Relaxed crystal structures

Ba2Lu2O5 (Ima2), relaxed in r2SCANh:
{"group": "Ima2", "cell": {"a": 16.542, "b": 6.306, "c": 6.125}, "sites": [["Ba", "8c", 0.107, 0.0225, 0], ["Lu", "4a", 0, 0, 0.4932], ["Lu", "4b", 0.25, 0.5691, 0.032], ["O", "4b", 0.25, 0.6403, 0.3664], ["O", "8c", 0.0113, 0.7456, 0.246], ["O", "8c", 0.1373, 0.0642, 0.472]]}

Ba3Lu2In2O9 (R32), relaxed in r2SCAN:
{"group": "R32", "cell": {"a": 5.966, "c": 24.678}, "sites": [["Ba", "3a", 0, 0, 0], ["Ba", "6c", 0, 0, 0.4204], ["Lu", "6c", 0, 0, 0.2819], ["In", "6c", 0, 0, 0.1585], ["O", "9d", 0.4529, 0, 0], ["O", "18f", 0.0092, 0.5467, 0.4437]]}

Ba4Sr2Lu3Bi3O18 (Cm), relaxed in r2SCAN:
{"group": "Cm", "cell": {"a": 10.378, "b": 5.99, "c": 14.669, "beta": 90.51}, "sites": [["Ba", "2a", 0, 0, 0], ["Ba", "2a", -0.0012, 0, 0.4987], ["Ba", "2a", 0.3316, 0, 0.6677], ["Ba", "2a", 0.665, 0, 0.3319], ["Sr", "2a", 0.3397, 0, 0.1639], ["Sr", "2a", 0.6742, 0, 0.8261], ["Lu", "2a", 0, 0, 0.7521], ["Lu", "2a", 0.333, 0, 0.4139], ["Lu", "2a", 0.6678, 0, 0.0809], ["Bi", "2a", -0.0006, 0, 0.2469], ["Bi", "2a", 0.3356, 0, 0.9173], ["Bi", "2a", 0.6661, 0, 0.5835], ["O", "2a", 0.1521, 0, 0.8545], ["O", "2a", 0.1864, 0, 0.3046], ["O", "2a", 0.486, 0, 0.5181], ["O", "2a", 0.5273, 0, 0.9675], ["O", "2a", 0.816, 0, 0.1866], ["O", "2a", 0.8473, 0, 0.6476], ["O", "4b", 0.0533, 0.254, 0.1562], ["O", "4b", 0.1034, 0.2598, 0.6781], ["O", "4b", 0.2296, 0.2521, 0.4927], ["O", "4b", 0.2787, 0.2372, 0.0146], ["O", "4b", 0.3857, 0.2539, 0.8259], ["O", "4b", 0.4387, 0.2558, 0.3403]]}
